Relaxed structures from a DFT study of the fcc Ag(111) / hcp Ru(0001) junction

They can include metastable forms and reference structures, such as a clean host or a free molecule. Learned potentials proposed many of the starting structures, and made any amorphous part.

The stack (Ag61Ru65), relaxed in r2SCAN under constraints:
126
Lattice="9.9028 0 0 -4.9514 8.5761 0 0 0 34" pbc="T T F"
Ag 3.301 0 6.5
Ag 8.252 0 6.5
Ag 0.825 1.429 6.5
Ag 5.777 1.429 6.5
Ag -1.65 2.859 6.5
Ag 3.301 2.859 6.5
Ag 0.825 4.288 6.5
Ag 5.777 4.288 6.5
Ag -1.65 5.717 6.5
Ag 3.301 5.717 6.5
Ag -4.126 7.147 6.5
Ag 0.825 7.147 6.5
Ag 1.65 0 8.905
Ag 6.602 0 8.905
Ag -0.825 1.429 8.905
Ag 4.126 1.429 8.905
Ag 1.65 2.859 8.905
Ag 6.602 2.859 8.905
Ag -0.825 4.288 8.905
Ag 4.126 4.288 8.905
Ag -3.301 5.717 8.905
Ag 1.65 5.717 8.905
Ag -0.825 7.147 8.905
Ag 4.126 7.147 8.905
Ag 0.013 0 11.303
Ag 4.956 0.01 11.276
Ag 2.475 1.439 11.301
Ag 7.439 1.425 11.296
Ag -0.002 2.851 11.303
Ag 4.956 2.864 11.313
Ag 2.473 4.284 11.298
Ag 7.426 4.284 11.312
Ag -0.006 5.711 11.277
Ag 4.96 5.715 11.315
Ag 2.49 7.141 11.279
Ag -2.473 7.154 11.294
Ag 0.833 7.14 13.615
Ag 3.342 0.054 13.682
Ag 0.837 1.434 13.746
Ag 5.849 1.422 13.688
Ag -1.644 2.852 13.722
Ag 3.314 2.859 13.721
Ag 0.768 4.284 13.692
Ag 5.786 4.289 13.748
Ag 3.278 5.662 13.696
Ag -1.676 5.769 13.687
Ag -4.115 7.153 13.72
Ag 3.343 8.518 13.693
Ag 2.357 1.9 16.237
Ag -0.289 2.579 16.232
Ag 6.92 3.229 16.236
Ag 4.268 3.908 16.23
Ag 6.184 5.858 16.234
Ag -4.504 8.517 16.232
Ag 7.663 0.627 16.284
Ag 4.985 1.246 16.289
Ag 1.643 4.569 16.285
Ag -1.032 5.184 16.292
Ag 3.516 6.575 16.284
Ag 0.839 7.197 16.334
Ag -1.838 7.81 16.291
Ru 1.984 0.386 18.687
Ru 9.225 1.048 18.686
Ru 6.553 1.71 18.693
Ru 3.887 2.37 18.688
Ru 1.226 3.023 18.686
Ru -1.442 3.678 18.689
Ru 5.795 4.344 18.684
Ru 3.137 5.006 18.693
Ru 0.466 5.659 18.703
Ru -2.204 6.316 18.694
Ru 5.041 6.984 18.688
Ru 2.371 7.647 18.702
Ru -0.303 8.303 18.703
Ru 7.7 0.609 20.731
Ru 5.031 1.268 20.733
Ru 2.366 1.925 20.728
Ru -0.298 2.584 20.727
Ru 6.936 3.246 20.731
Ru 4.273 3.904 20.731
Ru 1.608 4.561 20.732
Ru -1.062 5.22 20.733
Ru 6.175 5.882 20.731
Ru 3.513 6.544 20.732
Ru 0.844 7.203 20.736
Ru -1.826 7.861 20.732
Ru -4.489 8.523 20.727
Ru 1.985 0.385 22.857
Ru 9.223 1.045 22.857
Ru 6.556 1.705 22.858
Ru 3.889 2.365 22.858
Ru 1.224 3.023 22.857
Ru -1.442 3.682 22.857
Ru 5.794 4.343 22.858
Ru 3.129 5.003 22.858
Ru 0.463 5.662 22.858
Ru -2.204 6.322 22.858
Ru 5.034 6.983 22.857
Ru 2.368 7.643 22.858
Ru -0.301 8.302 22.858
Ru 7.696 0.605 24.977
Ru 5.03 1.264 24.977
Ru 2.364 1.924 24.977
Ru -0.302 2.584 24.977
Ru 6.935 3.243 24.977
Ru 4.269 3.903 24.977
Ru 1.602 4.563 24.977
Ru -1.064 5.222 24.977
Ru 6.173 5.882 24.977
Ru 3.507 6.542 24.977
Ru 0.841 7.202 24.977
Ru -1.825 7.861 24.977
Ru -4.492 8.521 24.977
Ru 1.983 0.385 27.09
Ru 9.22 1.044 27.09
Ru 6.554 1.704 27.09
Ru 3.888 2.364 27.09
Ru 1.222 3.023 27.09
Ru -1.445 3.683 27.09
Ru 5.792 4.343 27.09
Ru 3.126 5.003 27.09
Ru 0.46 5.662 27.09
Ru -2.206 6.322 27.09
Ru 5.03 6.982 27.09
Ru 2.364 7.641 27.09
Ru -0.302 8.301 27.09

The stack (Ag61Ru65), relaxed in r2SCAN under constraints:
126
Lattice="9.9028 0 0 -4.9514 8.5761 0 0 0 34" pbc="T T F"
Ag 3.301 0 6.5
Ag 8.252 0 6.5
Ag 0.825 1.429 6.5
Ag 5.777 1.429 6.5
Ag -1.65 2.859 6.5
Ag 3.301 2.859 6.5
Ag 0.825 4.288 6.5
Ag 5.777 4.288 6.5
Ag -1.65 5.717 6.5
Ag 3.301 5.717 6.5
Ag -4.126 7.147 6.5
Ag 0.825 7.147 6.5
Ag 1.65 0 8.905
Ag 6.602 0 8.905
Ag -0.825 1.429 8.905
Ag 4.126 1.429 8.905
Ag 1.65 2.859 8.905
Ag 6.602 2.859 8.905
Ag -0.825 4.288 8.905
Ag 4.126 4.288 8.905
Ag -3.301 5.717 8.905
Ag 1.65 5.717 8.905
Ag -0.825 7.147 8.905
Ag 4.126 7.147 8.905
Ag 4.957 0.013 11.288
Ag 2.473 1.434 11.305
Ag 7.435 1.425 11.309
Ag -0.005 2.849 11.296
Ag 4.956 2.86 11.32
Ag -2.476 4.287 11.309
Ag 2.478 4.281 11.287
Ag -0.001 5.718 11.271
Ag 4.966 5.715 11.307
Ag 2.493 7.144 11.278
Ag -2.47 7.158 11.294
Ag -4.941 8.574 11.305
Ag 0.867 7.147 13.625
Ag 3.348 0.044 13.705
Ag 0.806 1.429 13.741
Ag 5.841 1.427 13.723
Ag 3.284 2.836 13.718
Ag -1.663 2.883 13.72
Ag 0.78 4.288 13.653
Ag 5.769 4.286 13.742
Ag 3.3 5.657 13.675
Ag -1.651 5.777 13.676
Ag -4.095 7.147 13.727
Ag 3.35 8.528 13.708
Ag 2.125 1.794 16.239
Ag 6.679 3.101 16.221
Ag 4.03 3.802 16.244
Ag 5.922 5.748 16.245
Ag -4.76 8.404 16.221
Ag 7.403 0.493 16.273
Ag 4.738 1.126 16.261
Ag -0.532 2.447 16.254
Ag 1.383 4.444 16.312
Ag -1.3 5.053 16.296
Ag 3.246 6.454 16.298
Ag 0.562 7.065 16.328
Ag -2.102 7.694 16.266
Ru 1.73 0.265 18.683
Ru 8.969 0.924 18.686
Ru 6.297 1.589 18.689
Ru 3.636 2.249 18.687
Ru 0.973 2.9 18.692
Ru -1.699 3.556 18.691
Ru 5.544 4.221 18.685
Ru 2.882 4.885 18.698
Ru 0.208 5.539 18.705
Ru -2.459 6.198 18.692
Ru 4.784 6.866 18.688
Ru 2.112 7.526 18.701
Ru -0.56 8.184 18.697
Ru 7.443 0.488 20.731
Ru 4.776 1.147 20.731
Ru 2.113 1.803 20.728
Ru -0.554 2.462 20.729
Ru 6.681 3.123 20.731
Ru 4.019 3.783 20.731
Ru 1.352 4.441 20.734
Ru -1.319 5.099 20.733
Ru 5.92 5.761 20.729
Ru 3.257 6.424 20.733
Ru 0.586 7.083 20.735
Ru -2.081 7.741 20.729
Ru -4.744 8.402 20.727
Ru 1.73 0.265 22.857
Ru 8.968 0.924 22.857
Ru 6.3 1.584 22.858
Ru 3.634 2.244 22.857
Ru 0.969 2.902 22.857
Ru -1.697 3.562 22.858
Ru 5.54 4.223 22.858
Ru 2.874 4.883 22.858
Ru 0.207 5.541 22.859
Ru -2.46 6.202 22.857
Ru 4.778 6.862 22.857
Ru 2.112 7.522 22.858
Ru -0.556 8.181 22.858
Ru 7.441 0.484 24.977
Ru 4.775 1.144 24.977
Ru 2.109 1.803 24.977
Ru -0.557 2.463 24.977
Ru 6.679 3.123 24.977
Ru 4.013 3.782 24.977
Ru 1.347 4.442 24.977
Ru -1.319 5.102 24.977
Ru 5.918 5.762 24.977
Ru 3.251 6.421 24.977
Ru 0.585 7.081 24.977
Ru -2.081 7.741 24.977
Ru -4.747 8.4 24.977
Ru 1.728 0.264 27.09
Ru 8.965 0.924 27.09
Ru 6.298 1.583 27.09
Ru 3.632 2.243 27.09
Ru 0.966 2.903 27.09
Ru -1.7 3.563 27.09
Ru 5.537 4.222 27.09
Ru 2.871 4.882 27.09
Ru 0.204 5.542 27.09
Ru -2.462 6.201 27.09
Ru 4.775 6.861 27.09
Ru 2.109 7.521 27.09
Ru -0.557 8.18 27.09

The stack (Ag60Ru65), relaxed in r2SCAN under constraints:
125
Lattice="9.9028 0 0 -4.9514 8.5761 0 0 0 34" pbc="T T F"
Ag 3.301 0 6.5
Ag 8.252 0 6.5
Ag 0.825 1.429 6.5
Ag 5.777 1.429 6.5
Ag -1.65 2.859 6.5
Ag 3.301 2.859 6.5
Ag 0.825 4.288 6.5
Ag 5.777 4.288 6.5
Ag -1.65 5.717 6.5
Ag 3.301 5.717 6.5
Ag -4.126 7.147 6.5
Ag 0.825 7.147 6.5
Ag 1.65 0 8.905
Ag 6.602 0 8.905
Ag -0.825 1.429 8.905
Ag 4.126 1.429 8.905
Ag 1.65 2.859 8.905
Ag 6.602 2.859 8.905
Ag -0.825 4.288 8.905
Ag 4.126 4.288 8.905
Ag -3.301 5.717 8.905
Ag 1.65 5.717 8.905
Ag -0.825 7.147 8.905
Ag 4.126 7.147 8.905
Ag 0.015 0 11.301
Ag 4.957 0.001 11.275
Ag 2.481 1.439 11.287
Ag 7.441 1.428 11.286
Ag 0.007 2.86 11.296
Ag 4.956 2.867 11.294
Ag 2.479 4.297 11.302
Ag 7.428 4.284 11.302
Ag -0.001 5.713 11.288
Ag 4.958 5.72 11.316
Ag -2.474 7.144 11.296
Ag 2.488 7.147 11.293
Ag 3.308 0.015 13.655
Ag 0.845 1.443 13.705
Ag 5.806 1.429 13.652
Ag -1.624 2.847 13.702
Ag 3.313 2.879 13.695
Ag 0.825 4.285 13.705
Ag 5.797 4.286 13.731
Ag -1.651 5.707 13.698
Ag 3.31 5.715 13.731
Ag 0.829 7.135 13.653
Ag -4.112 7.152 13.734
Ag 3.333 8.568 13.693
Ag 4.223 1.481 16.023
Ag -0.881 7.198 16.025
Ag 1.67 8.488 16.018
Ag 1.687 0.103 16.109
Ag -0.765 1.366 16.147
Ag 6.712 2.792 16.103
Ag -0.866 4.278 16.149
Ag 4.221 4.28 16.148
Ag 1.568 5.679 16.107
Ag 4.103 7.083 16.149
Ag 1.697 2.918 16.151
Ag -3.302 5.782 16.151
Ru 6.501 0.451 18.639
Ru 3.826 1.046 18.637
Ru 1.163 1.704 18.598
Ru 8.395 2.433 18.599
Ru 5.701 3.074 18.61
Ru 3.076 3.703 18.605
Ru 0.458 4.379 18.597
Ru -2.236 5.035 18.604
Ru 4.987 5.698 18.583
Ru 2.363 6.39 18.61
Ru -0.306 7.009 18.637
Ru -2.999 7.625 18.608
Ru 4.223 8.35 18.606
Ru 2.307 0.628 20.65
Ru -0.349 1.31 20.649
Ru 6.892 1.978 20.65
Ru 4.213 2.614 20.648
Ru 1.555 3.267 20.65
Ru -1.093 3.938 20.649
Ru 6.131 4.6 20.638
Ru 3.467 5.254 20.639
Ru -1.857 6.566 20.647
Ru 5.368 7.235 20.638
Ru 2.709 7.909 20.648
Ru 0.816 5.907 20.651
Ru 0.038 8.554 20.656
Ru 6.512 0.425 22.776
Ru 3.841 1.075 22.776
Ru 1.178 1.735 22.776
Ru 8.415 2.401 22.775
Ru 5.745 3.06 22.77
Ru 3.082 3.716 22.771
Ru 0.422 4.376 22.776
Ru -2.247 5.034 22.77
Ru 4.989 5.696 22.763
Ru 2.328 6.358 22.77
Ru -0.338 7.012 22.776
Ru -3.009 7.669 22.77
Ru 4.229 8.338 22.77
Ru 2.321 0.638 24.892
Ru -0.345 1.298 24.892
Ru 6.892 1.958 24.892
Ru 4.226 2.617 24.892
Ru 1.56 3.277 24.892
Ru -1.106 3.937 24.892
Ru 6.13 4.596 24.892
Ru 3.464 5.256 24.892
Ru 0.798 5.916 24.892
Ru -1.868 6.576 24.892
Ru 5.368 7.235 24.892
Ru 2.702 7.895 24.892
Ru 0.036 8.555 24.892
Ru 6.511 0.418 27.006
Ru 3.845 1.078 27.006
Ru 1.179 1.738 27.006
Ru 8.415 2.397 27.006
Ru 5.749 3.057 27.006
Ru 3.083 3.717 27.006
Ru 0.417 4.377 27.006
Ru -2.249 5.036 27.006
Ru 4.988 5.696 27.006
Ru 2.321 6.356 27.006
Ru -0.345 7.015 27.006
Ru -3.011 7.675 27.006
Ru 4.226 8.335 27.006

The stack (Ag61Ru65), relaxed in r2SCAN under constraints:
126
Lattice="9.9028 0 0 -4.9514 8.5761 0 0 0 34" pbc="T T F"
Ag 3.301 0 6.5
Ag 8.252 0 6.5
Ag 0.825 1.429 6.5
Ag 5.777 1.429 6.5
Ag -1.65 2.859 6.5
Ag 3.301 2.859 6.5
Ag 0.825 4.288 6.5
Ag 5.777 4.288 6.5
Ag -1.65 5.717 6.5
Ag 3.301 5.717 6.5
Ag -4.126 7.147 6.5
Ag 0.825 7.147 6.5
Ag 1.65 0 8.905
Ag 6.602 0 8.905
Ag -0.825 1.429 8.905
Ag 4.126 1.429 8.905
Ag 1.65 2.859 8.905
Ag 6.602 2.859 8.905
Ag -0.825 4.288 8.905
Ag 4.126 4.288 8.905
Ag -3.301 5.717 8.905
Ag 1.65 5.717 8.905
Ag -0.825 7.147 8.905
Ag 4.126 7.147 8.905
Ag 4.956 0.009 11.299
Ag 2.487 1.426 11.296
Ag 7.428 1.445 11.283
Ag 0.006 2.86 11.301
Ag 4.948 2.862 11.303
Ag -2.476 4.292 11.314
Ag 2.47 4.279 11.3
Ag -0.001 5.717 11.316
Ag 4.946 5.71 11.282
Ag -2.465 7.142 11.301
Ag 2.469 7.147 11.276
Ag -4.941 8.575 11.269
Ag 8.272 0.019 13.617
Ag 0.874 1.383 13.675
Ag 5.808 1.474 13.71
Ag 3.292 2.844 13.735
Ag -1.589 2.86 13.708
Ag 0.832 4.301 13.726
Ag 5.746 4.276 13.712
Ag -1.663 5.692 13.742
Ag 3.246 5.732 13.666
Ag 5.755 7.094 13.651
Ag 0.808 7.2 13.698
Ag -1.638 8.547 13.713
Ag 2.816 1.121 16.233
Ag 4.747 3.068 16.218
Ag 2.08 3.733 16.24
Ag -0.611 4.389 16.215
Ag 6.658 5.075 16.244
Ag -1.349 7.044 16.233
Ag 5.485 0.399 16.254
Ag 0.125 1.772 16.284
Ag 7.366 2.395 16.265
Ag 4.017 5.712 16.29
Ag 1.332 6.335 16.265
Ag -4.018 7.73 16.3
Ag 3.204 8.332 16.318
Ru 1.303 0.653 18.693
Ru 8.537 1.307 18.697
Ru 5.87 1.963 18.685
Ru 3.209 2.628 18.68
Ru 0.54 3.292 18.684
Ru -2.123 3.945 18.682
Ru 5.116 4.6 18.686
Ru 2.447 5.264 18.69
Ru -0.224 5.922 18.68
Ru -2.885 6.583 18.687
Ru 4.351 7.244 18.702
Ru 1.679 7.9 18.694
Ru -0.988 8.564 18.682
Ru 9.684 0.21 20.736
Ru 7.013 0.867 20.733
Ru 4.349 1.527 20.729
Ru 1.686 2.192 20.73
Ru -0.981 2.849 20.731
Ru 6.257 3.504 20.729
Ru 3.591 4.165 20.73
Ru 0.922 4.827 20.729
Ru -1.743 5.485 20.728
Ru 5.496 6.142 20.733
Ru 2.826 6.804 20.735
Ru 0.156 7.463 20.729
Ru -2.505 8.125 20.731
Ru 1.304 0.649 22.853
Ru 8.539 1.308 22.854
Ru 5.872 1.967 22.853
Ru 3.208 2.627 22.852
Ru 0.541 3.287 22.853
Ru -2.125 3.946 22.852
Ru 5.112 4.605 22.853
Ru 2.446 5.264 22.853
Ru -0.221 5.925 22.852
Ru -2.886 6.585 22.853
Ru 4.35 7.244 22.854
Ru 1.682 7.904 22.853
Ru -0.983 8.564 22.852
Ru 9.681 0.208 24.974
Ru 7.015 0.867 24.974
Ru 4.348 1.527 24.974
Ru 1.682 2.187 24.974
Ru -0.984 2.846 24.974
Ru 6.253 3.506 24.974
Ru 3.587 4.166 24.974
Ru 0.921 4.825 24.974
Ru -1.746 5.485 24.974
Ru 5.491 6.145 24.974
Ru 2.825 6.804 24.974
Ru 0.159 7.464 24.974
Ru -2.507 8.124 24.974
Ru 1.301 0.647 27.087
Ru 8.538 1.307 27.087
Ru 5.872 1.967 27.087
Ru 3.206 2.626 27.087
Ru 0.54 3.286 27.087
Ru -2.126 3.946 27.087
Ru 5.11 4.606 27.087
Ru 2.444 5.265 27.087
Ru -0.222 5.925 27.087
Ru -2.888 6.585 27.087
Ru 4.348 7.244 27.087
Ru 1.682 7.904 27.087
Ru -0.984 8.564 27.087

The stack (Ag59Ru65), relaxed in r2SCAN under constraints:
124
Lattice="9.9028 0 0 -4.9514 8.5761 0 0 0 34" pbc="T T F"
Ag 3.301 0 6.5
Ag 8.252 0 6.5
Ag 0.825 1.429 6.5
Ag 5.777 1.429 6.5
Ag -1.65 2.859 6.5
Ag 3.301 2.859 6.5
Ag 0.825 4.288 6.5
Ag 5.777 4.288 6.5
Ag -1.65 5.717 6.5
Ag 3.301 5.717 6.5
Ag -4.126 7.147 6.5
Ag 0.825 7.147 6.5
Ag 1.65 0 8.905
Ag 6.602 0 8.905
Ag -0.825 1.429 8.905
Ag 4.126 1.429 8.905
Ag 1.65 2.859 8.905
Ag 6.602 2.859 8.905
Ag -0.825 4.288 8.905
Ag 4.126 4.288 8.905
Ag -3.301 5.717 8.905
Ag 1.65 5.717 8.905
Ag -0.825 7.147 8.905
Ag 4.126 7.147 8.905
Ag 0.013 0.022 11.305
Ag 2.472 1.445 11.343
Ag 7.424 1.437 11.272
Ag 0.019 2.86 11.341
Ag 4.932 2.858 11.308
Ag -2.467 4.291 11.264
Ag 2.471 4.276 11.344
Ag 0.017 5.701 11.306
Ag 4.955 5.713 11.264
Ag -2.477 7.15 11.264
Ag 2.489 7.15 11.272
Ag 0.001 8.568 11.271
Ag -1.655 2.903 13.645
Ag 3.357 5.704 13.645
Ag -1.676 8.542 13.642
Ag 8.247 0.054 13.657
Ag 5.744 1.387 13.656
Ag 5.821 4.26 13.654
Ag -1.636 5.76 13.655
Ag 0.888 7.129 13.656
Ag 5.744 7.133 13.652
Ag 0.825 1.414 13.882
Ag 3.332 2.859 13.892
Ag 0.824 4.305 13.886
Ag 3.808 0.914 16.147
Ag -1.092 1.954 16.145
Ag 5.89 2.655 16.127
Ag -2.066 4.557 16.118
Ag 5 5.223 16.12
Ag 2.259 5.685 16.147
Ag -0.288 6.617 16.128
Ag -2.91 7.343 16.118
Ag 4.321 7.857 16.127
Ag 1.658 8.57 16.092
Ag 1.66 2.857 16.182
Ru 8.137 0.442 18.518
Ru 5.465 1.096 18.518
Ru 7.392 3.071 18.516
Ru 4.691 3.722 18.521
Ru -0.604 5.046 18.521
Ru -3.29 5.715 18.505
Ru 3.931 6.361 18.517
Ru 1.284 7.031 18.518
Ru -1.391 7.713 18.516
Ru -4.055 8.377 18.519
Ru 2.776 1.776 18.554
Ru 0.166 2.431 18.552
Ru 2.04 4.362 18.554
Ru -2.145 4.616 20.548
Ru 5.086 5.272 20.548
Ru -2.913 7.258 20.547
Ru 3.949 0.655 20.573
Ru 1.276 1.314 20.58
Ru 8.511 1.975 20.572
Ru 5.849 2.636 20.557
Ru 3.187 3.295 20.581
Ru 0.517 3.959 20.58
Ru 2.421 5.94 20.572
Ru -0.244 6.594 20.556
Ru 4.327 7.915 20.556
Ru 1.66 8.573 20.567
Ru 8.135 0.433 22.689
Ru 5.472 1.1 22.689
Ru 2.804 1.754 22.693
Ru 0.133 2.415 22.693
Ru 7.372 3.079 22.688
Ru 4.714 3.738 22.692
Ru 2.042 4.398 22.693
Ru -0.631 5.06 22.692
Ru -3.292 5.715 22.686
Ru 3.948 6.374 22.687
Ru 1.275 7.035 22.689
Ru -1.39 7.691 22.688
Ru -4.055 8.346 22.692
Ru 3.943 0.657 24.809
Ru 1.277 1.316 24.809
Ru 8.514 1.976 24.809
Ru 5.848 2.636 24.809
Ru 3.182 3.296 24.809
Ru 0.516 3.955 24.809
Ru -2.151 4.615 24.809
Ru 5.086 5.275 24.809
Ru 2.42 5.934 24.809
Ru -0.246 6.594 24.809
Ru -2.912 7.254 24.809
Ru 4.324 7.913 24.809
Ru 1.658 8.573 24.809
Ru 8.133 0.437 26.923
Ru 5.467 1.097 26.923
Ru 2.801 1.756 26.923
Ru 0.135 2.416 26.923
Ru 7.371 3.076 26.923
Ru 4.705 3.735 26.923
Ru 2.039 4.395 26.923
Ru -0.627 5.055 26.923
Ru -3.293 5.714 26.923
Ru 3.943 6.374 26.923
Ru 1.277 7.034 26.923
Ru -1.389 7.693 26.923
Ru -4.055 8.353 26.923

The stack (Ag60Ru65), relaxed in r2SCAN under constraints:
125
Lattice="9.9028 0 0 -4.9514 8.5761 0 0 0 34" pbc="T T F"
Ag 3.301 0 6.5
Ag 8.252 0 6.5
Ag 0.825 1.429 6.5
Ag 5.777 1.429 6.5
Ag -1.65 2.859 6.5
Ag 3.301 2.859 6.5
Ag 0.825 4.288 6.5
Ag 5.777 4.288 6.5
Ag -1.65 5.717 6.5
Ag 3.301 5.717 6.5
Ag -4.126 7.147 6.5
Ag 0.825 7.147 6.5
Ag 1.65 0 8.905
Ag 6.602 0 8.905
Ag -0.825 1.429 8.905
Ag 4.126 1.429 8.905
Ag 1.65 2.859 8.905
Ag 6.602 2.859 8.905
Ag -0.825 4.288 8.905
Ag 4.126 4.288 8.905
Ag -3.301 5.717 8.905
Ag 1.65 5.717 8.905
Ag -0.825 7.147 8.905
Ag 4.126 7.147 8.905
Ag 0.006 0.022 11.303
Ag 2.463 1.423 11.307
Ag 7.43 1.442 11.281
Ag 0.02 2.848 11.305
Ag 4.953 2.858 11.294
Ag -2.47 4.289 11.293
Ag 2.489 4.284 11.283
Ag 0.011 5.712 11.305
Ag 4.954 5.721 11.293
Ag -2.481 7.142 11.282
Ag 2.48 7.157 11.305
Ag -0.005 8.573 11.305
Ag 8.26 0.091 13.663
Ag 5.788 1.431 13.686
Ag 3.315 2.771 13.67
Ag -1.571 2.909 13.665
Ag 0.909 4.238 13.667
Ag 5.782 4.292 13.713
Ag -1.645 5.72 13.684
Ag 3.305 5.717 13.685
Ag 0.831 7.146 13.716
Ag 5.704 7.192 13.664
Ag -1.72 8.532 13.668
Ag 0.821 1.432 14.794
Ag 6.172 0.109 16.181
Ag 3.435 0.844 16.242
Ag 8.119 2.027 16.24
Ag 5.379 2.759 16.177
Ag 2.637 3.398 16.241
Ag 0.028 3.997 16.242
Ag -2.602 4.72 16.18
Ag 4.643 5.402 16.181
Ag 1.952 6.042 16.18
Ag -0.703 6.732 16.179
Ag -3.337 7.457 16.243
Ag 3.954 8.042 16.242
Ru 7.682 0.558 18.624
Ru 5.018 1.223 18.617
Ru 2.327 1.879 18.631
Ru -0.304 2.525 18.63
Ru 6.92 3.201 18.613
Ru 4.253 3.862 18.613
Ru 1.582 4.524 18.624
Ru -1.08 5.186 18.616
Ru 6.158 5.842 18.614
Ru 3.488 6.498 18.617
Ru 0.825 7.16 18.617
Ru -1.836 7.824 18.624
Ru -4.498 8.503 18.629
Ru 6.156 0.123 20.662
Ru 3.49 0.786 20.659
Ru 0.825 1.443 20.673
Ru 8.062 2.102 20.657
Ru 5.395 2.764 20.654
Ru 2.728 3.422 20.657
Ru 0.061 4.08 20.659
Ru -2.604 4.741 20.653
Ru 4.634 5.401 20.654
Ru 1.967 6.063 20.663
Ru -0.697 6.72 20.662
Ru -3.365 7.382 20.657
Ru 3.874 8.04 20.659
Ru 7.68 0.563 22.783
Ru 5.015 1.225 22.785
Ru 2.351 1.884 22.788
Ru -0.32 2.544 22.788
Ru 6.917 3.202 22.784
Ru 4.253 3.863 22.784
Ru 1.586 4.521 22.783
Ru -1.082 5.181 22.785
Ru 6.157 5.839 22.784
Ru 3.491 6.499 22.785
Ru 0.824 7.16 22.785
Ru -1.842 7.82 22.783
Ru -4.508 8.477 22.788
Ru 6.155 0.123 24.904
Ru 3.489 0.783 24.904
Ru 0.823 1.443 24.904
Ru 8.059 2.102 24.904
Ru 5.393 2.762 24.904
Ru 2.727 3.422 24.904
Ru 0.061 4.081 24.904
Ru -2.605 4.741 24.904
Ru 4.631 5.401 24.904
Ru 1.965 6.06 24.904
Ru -0.701 6.72 24.904
Ru -3.367 7.38 24.904
Ru 3.87 8.039 24.904
Ru 7.678 0.563 27.017
Ru 5.012 1.223 27.017
Ru 2.346 1.882 27.017
Ru -0.32 2.542 27.017
Ru 6.917 3.202 27.017
Ru 4.25 3.861 27.017
Ru 1.584 4.521 27.017
Ru -1.082 5.181 27.017
Ru 6.155 5.84 27.017
Ru 3.489 6.5 27.017
Ru 0.823 7.16 27.017
Ru -1.844 7.82 27.017
Ru -4.51 8.479 27.017

The stack (Ag58Ru65), relaxed in r2SCAN under constraints:
123
Lattice="9.9028 0 0 -4.9514 8.5761 0 0 0 34" pbc="T T F"
Ag 3.301 0 6.5
Ag 8.252 0 6.5
Ag 0.825 1.429 6.5
Ag 5.777 1.429 6.5
Ag -1.65 2.859 6.5
Ag 3.301 2.859 6.5
Ag 0.825 4.288 6.5
Ag 5.777 4.288 6.5
Ag -1.65 5.717 6.5
Ag 3.301 5.717 6.5
Ag -4.126 7.147 6.5
Ag 0.825 7.147 6.5
Ag 1.65 0 8.905
Ag 6.602 0 8.905
Ag -0.825 1.429 8.905
Ag 4.126 1.429 8.905
Ag 1.65 2.859 8.905
Ag 6.602 2.859 8.905
Ag -0.825 4.288 8.905
Ag 4.126 4.288 8.905
Ag -3.301 5.717 8.905
Ag 1.65 5.717 8.905
Ag -0.825 7.147 8.905
Ag 4.126 7.147 8.905
Ag 0.003 0.001 11.282
Ag 4.954 0.018 11.3
Ag 2.479 1.427 11.306
Ag 7.434 1.436 11.306
Ag -0.004 2.858 11.286
Ag 4.954 2.86 11.321
Ag 2.493 4.282 11.299
Ag 7.415 4.282 11.3
Ag 0.002 5.718 11.253
Ag 4.949 5.72 11.306
Ag 2.482 7.145 11.285
Ag -2.472 7.155 11.286
Ag 0.838 4.315 13.632
Ag -1.624 5.698 13.631
Ag 0.803 7.138 13.631
Ag 0.796 1.446 13.678
Ag 5.844 1.439 13.739
Ag 3.285 2.802 13.737
Ag 5.744 4.335 13.738
Ag -4.087 7.167 13.679
Ag 3.309 8.536 13.678
Ag -1.632 2.89 13.754
Ag 3.274 5.712 13.752
Ag -1.624 8.551 13.751
Ag 0.007 5.713 16.043
Ag 1.684 0.282 16.078
Ag 4.388 1.274 16.084
Ag 8.82 1.305 16.078
Ag 1.128 3.07 16.069
Ag 6.618 3.158 16.085
Ag 3.868 4.146 16.085
Ag -2.845 6.061 16.069
Ag 4.367 6.977 16.079
Ag 1.732 8.008 16.07
Ru 4.957 2.859 18.449
Ru -0.378 4.157 18.419
Ru 1.55 6.167 18.42
Ru -1.154 6.831 18.419
Ru 5.677 0.248 18.471
Ru 3.054 0.878 18.476
Ru 0.405 1.545 18.452
Ru 7.626 2.201 18.478
Ru 2.334 3.542 18.471
Ru 6.859 4.788 18.472
Ru 4.193 5.497 18.478
Ru -3.807 7.459 18.452
Ru 3.421 8.149 18.452
Ru 0.005 5.718 20.449
Ru 1.522 0.435 20.506
Ru 8.774 1.097 20.507
Ru 6.098 1.76 20.505
Ru 3.434 2.419 20.505
Ru 0.765 3.082 20.485
Ru -1.892 3.736 20.495
Ru 5.338 4.397 20.505
Ru 2.672 5.066 20.494
Ru -2.658 6.377 20.486
Ru 4.574 7.046 20.507
Ru 1.908 7.694 20.485
Ru -0.763 8.352 20.493
Ru 5.717 0.216 22.62
Ru 3.05 0.876 22.621
Ru 0.389 1.543 22.621
Ru 7.627 2.2 22.621
Ru 4.956 2.859 22.618
Ru 2.287 3.521 22.62
Ru -0.37 4.185 22.616
Ru 6.865 4.839 22.62
Ru 4.193 5.501 22.621
Ru 1.52 6.159 22.616
Ru -1.135 6.809 22.617
Ru -3.802 7.472 22.621
Ru 3.428 8.137 22.621
Ru 1.527 0.44 24.739
Ru 8.764 1.1 24.739
Ru 6.098 1.759 24.739
Ru 3.432 2.419 24.739
Ru 0.766 3.079 24.739
Ru -1.9 3.738 24.739
Ru 5.336 4.398 24.739
Ru 2.67 5.058 24.739
Ru 0.004 5.718 24.739
Ru -2.662 6.377 24.739
Ru 4.574 7.037 24.739
Ru 1.908 7.697 24.739
Ru -0.758 8.356 24.739
Ru 5.717 0.22 26.852
Ru 3.051 0.88 26.852
Ru 0.385 1.539 26.852
Ru 7.621 2.199 26.852
Ru 4.955 2.859 26.852
Ru 2.289 3.519 26.852
Ru -0.377 4.178 26.852
Ru 6.86 4.838 26.852
Ru 4.194 5.498 26.852
Ru 1.527 6.157 26.852
Ru -1.139 6.817 26.852
Ru -3.805 7.477 26.852
Ru 3.432 8.136 26.852
